Relaxed structures: Be(0001) on BaF2(111) (fluorite structure)

The metal film is strained to fit the substrate, and the learned potential PET-MAD placed it. DFT then relaxed the substrate's upper half and the film's two nearest planes, with the rest of the film rigid.

The interface (18 Ba, 88 Be and 36 F atoms), relaxed in r2SCAN+rVV10:
142
Lattice="4.3568 0 0 0 22.6388 0 0 0 27.76" pbc="T T F"
F 0.006 2.515 5.5
F 2.184 6.288 5.5
F 0.006 10.062 5.5
F 2.184 13.835 5.5
F 0.006 17.608 5.5
F 2.184 21.381 5.5
Ba 2.18 1.257 6.322
Ba 0.002 5.03 6.322
Ba 2.18 8.803 6.322
Ba 0.002 12.577 6.322
Ba 2.18 16.35 6.322
Ba 0.002 20.123 6.322
F 0.006 0 7.232
F 2.184 3.773 7.232
F 0.006 7.547 7.232
F 2.184 11.32 7.232
F 0.006 15.093 7.232
F 2.184 18.866 7.232
F 2.18 1.259 8.972
F 0.002 5.032 8.972
F 2.18 8.805 8.972
F 0.002 12.578 8.972
F 2.18 16.351 8.972
F 0.002 20.124 8.972
Ba 0 0 9.886
Ba 2.178 3.773 9.886
Ba 0 7.546 9.886
Ba 2.178 11.319 9.886
Ba 0 15.093 9.886
Ba 2.178 18.866 9.886
F 2.181 13.806 10.736
F 0.016 9.999 10.768
F 4.349 17.657 10.754
F 2.153 21.456 10.844
F 4.346 2.532 10.876
F 2.182 6.272 10.867
F 0.012 15.102 12.439
F 2.237 11.172 12.482
F 2.118 19.009 12.536
F 0.005 7.537 12.632
F 4.237 0.017 12.675
F 2.12 3.822 12.683
Ba 0.072 10.173 13.406
Ba 2.208 13.846 13.385
Ba 4.345 17.502 13.38
Ba 4.275 2.552 13.538
Ba 2.175 6.394 13.522
Ba 2.034 21.344 13.497
F 0.037 12.595 13.74
F 2.171 16.353 13.797
F 2.059 1.235 14.51
F 4.338 5.14 14.523
F 4.108 19.955 14.53
F 2.284 9.029 14.565
Be 2.022 1.18 16.143
Be 2.35 9.284 16.144
Be 3.991 19.765 16.105
Be 4.349 5.22 16.157
Be 3.195 3.188 16.818
Be 1.149 7.266 16.826
Be 1.469 11.397 16.828
Be 3.659 11.44 16.781
Be 0.48 13.479 16.798
Be 2.663 13.472 16.841
Be 1.624 15.493 16.81
Be 3.8 15.504 16.822
Be 2.743 17.58 16.791
Be 0.817 21.775 16.802
Be 4.193 1.176 16.895
Be 1.005 3.189 16.888
Be 2.167 5.261 16.902
Be 3.329 7.263 16.909
Be 0.187 9.404 16.915
Be 0.556 17.624 16.882
Be 1.781 19.706 16.91
Be 2.969 21.769 16.89
Be 1.561 8.535 18.527
Be 4.271 20.811 18.509
Be 1.156 0.328 18.578
Be 2.268 2.325 18.572
Be 3.476 4.427 18.58
Be 0.264 6.402 18.59
Be 2.712 10.537 18.556
Be 1.67 12.65 18.634
Be 3.846 12.663 18.625
Be 1.819 16.759 18.616
Be 3.115 18.832 18.568
Be 3.347 0.264 18.692
Be 0.078 2.385 18.684
Be 1.307 4.375 18.692
Be 2.435 6.47 18.693
Be 3.748 8.456 18.69
Be 0.514 10.602 18.668
Be 0.634 14.729 18.651
Be 2.809 14.727 18.657
Be 3.998 16.781 18.655
Be 0.941 18.789 18.707
Be 2.081 20.9 18.679
Be 2.1 1.076 20.444
Be 4.279 1.076 20.444
Be 1.11 3.134 20.444
Be 3.289 3.134 20.444
Be 0.12 5.192 20.444
Be 2.298 5.192 20.444
Be 1.308 7.25 20.444
Be 3.487 7.25 20.444
Be 0.318 9.308 20.444
Be 2.496 9.308 20.444
Be 1.506 11.366 20.444
Be 3.685 11.366 20.444
Be 0.516 13.424 20.444
Be 2.694 13.424 20.444
Be 1.704 15.483 20.444
Be 3.883 15.483 20.444
Be 0.714 17.541 20.444
Be 2.892 17.541 20.444
Be 1.902 19.599 20.444
Be 4.081 19.599 20.444
Be 0.912 21.657 20.444
Be 3.09 21.657 20.444
Be 0.978 0.39 22.229
Be 3.156 0.39 22.229
Be 2.166 2.448 22.229
Be 4.345 2.448 22.229
Be 1.176 4.506 22.229
Be 3.355 4.506 22.229
Be 0.186 6.564 22.229
Be 2.364 6.564 22.229
Be 1.374 8.622 22.229
Be 3.553 8.622 22.229
Be 0.384 10.68 22.229
Be 2.562 10.68 22.229
Be 1.572 12.738 22.229
Be 3.751 12.738 22.229
Be 0.582 14.797 22.229
Be 2.76 14.797 22.229
Be 1.77 16.855 22.229
Be 3.949 16.855 22.229
Be 0.78 18.913 22.229
Be 2.958 18.913 22.229
Be 1.968 20.971 22.229
Be 4.147 20.971 22.229

The substrate's slab alone (18 Ba and 36 F atoms), relaxed in r2SCAN+rVV10:
54
Lattice="4.3568 0 0 0 22.6388 0 0 0 27.76" pbc="T T F"
F 0.006 2.515 5.5
F 2.184 6.288 5.5
F 0.006 10.062 5.5
F 2.184 13.835 5.5
F 0.006 17.608 5.5
F 2.184 21.381 5.5
Ba 2.18 1.257 6.322
Ba 0.002 5.03 6.322
Ba 2.18 8.803 6.322
Ba 0.002 12.577 6.322
Ba 2.18 16.35 6.322
Ba 0.002 20.123 6.322
F 0.006 0 7.232
F 2.184 3.773 7.232
F 0.006 7.547 7.232
F 2.184 11.32 7.232
F 0.006 15.093 7.232
F 2.184 18.866 7.232
F 2.18 1.259 8.972
F 0.002 5.032 8.972
F 2.18 8.805 8.972
F 0.002 12.578 8.972
F 2.18 16.351 8.972
F 0.002 20.124 8.972
Ba 0 0 9.886
Ba 2.178 3.773 9.886
Ba 0 7.546 9.886
Ba 2.178 11.319 9.886
Ba 0 15.093 9.886
Ba 2.178 18.866 9.886
F 0.004 2.516 10.798
F 2.182 6.29 10.798
F 0.004 10.063 10.798
F 2.182 13.836 10.798
F 0.004 17.609 10.798
F 2.182 21.382 10.798
F 2.184 3.771 12.54
F 0.005 7.544 12.54
F 2.184 11.317 12.54
F 0.005 15.09 12.54
F 2.184 18.863 12.54
F 0.005 22.636 12.54
Ba 0.003 2.513 13.449
Ba 2.181 6.286 13.449
Ba 0.003 10.059 13.449
Ba 2.181 13.832 13.449
Ba 0.003 17.605 13.449
Ba 2.181 21.379 13.449
F 2.184 1.255 14.268
F 0.005 5.028 14.268
F 2.184 8.802 14.268
F 0.005 12.575 14.268
F 2.184 16.348 14.268
F 0.005 20.121 14.268

The strained film alone (88 Be atoms), relaxed in r2SCAN+rVV10:
88
Lattice="4.3568 0 0 0 22.6388 0 0 0 27.76" pbc="T T F"
Be 0.028 0.951 16.507
Be 2.207 0.951 16.507
Be 1.216 3.009 16.507
Be 3.395 3.009 16.507
Be 0.226 5.067 16.507
Be 2.405 5.067 16.507
Be 1.414 7.125 16.507
Be 3.593 7.125 16.507
Be 0.424 9.183 16.507
Be 2.603 9.183 16.507
Be 1.612 11.241 16.507
Be 3.791 11.241 16.507
Be 0.622 13.299 16.507
Be 2.801 13.299 16.507
Be 1.81 15.357 16.507
Be 3.989 15.357 16.507
Be 0.82 17.416 16.507
Be 2.999 17.416 16.507
Be 2.009 19.474 16.507
Be 4.187 19.474 16.507
Be 1.018 21.532 16.507
Be 3.197 21.532 16.507
Be 1.184 0.175 18.328
Be 3.362 0.175 18.328
Be 0.193 2.233 18.328
Be 2.372 2.233 18.328
Be 1.382 4.291 18.328
Be 3.56 4.291 18.328
Be 0.391 6.349 18.328
Be 2.57 6.349 18.328
Be 1.58 8.407 18.328
Be 3.758 8.407 18.328
Be 0.589 10.465 18.328
Be 2.768 10.465 18.328
Be 1.778 12.523 18.328
Be 3.956 12.523 18.328
Be 0.787 14.581 18.328
Be 2.966 14.581 18.328
Be 1.976 16.639 18.328
Be 4.154 16.639 18.328
Be 0.986 18.697 18.328
Be 3.164 18.697 18.328
Be 2.174 20.755 18.328
Be 4.352 20.755 18.328
Be 0.054 0.938 20.125
Be 2.232 0.938 20.125
Be 1.242 2.996 20.125
Be 3.42 2.996 20.125
Be 0.252 5.054 20.125
Be 2.43 5.054 20.125
Be 1.44 7.112 20.125
Be 3.619 7.112 20.125
Be 0.45 9.17 20.125
Be 2.628 9.17 20.125
Be 1.638 11.229 20.125
Be 3.817 11.229 20.125
Be 0.648 13.287 20.125
Be 2.826 13.287 20.125
Be 1.836 15.345 20.125
Be 4.015 15.345 20.125
Be 0.846 17.403 20.125
Be 3.024 17.403 20.125
Be 2.034 19.461 20.125
Be 4.213 19.461 20.125
Be 1.044 21.519 20.125
Be 3.222 21.519 20.125
Be 1.11 0.252 21.91
Be 3.288 0.252 21.91
Be 0.12 2.31 21.91
Be 2.298 2.31 21.91
Be 1.308 4.368 21.91
Be 3.487 4.368 21.91
Be 0.318 6.426 21.91
Be 2.496 6.426 21.91
Be 1.506 8.484 21.91
Be 3.685 8.484 21.91
Be 0.516 10.543 21.91
Be 2.694 10.543 21.91
Be 1.704 12.601 21.91
Be 3.883 12.601 21.91
Be 0.714 14.659 21.91
Be 2.892 14.659 21.91
Be 1.902 16.717 21.91
Be 4.081 16.717 21.91
Be 0.912 18.775 21.91
Be 3.09 18.775 21.91
Be 2.1 20.833 21.91
Be 4.279 20.833 21.91
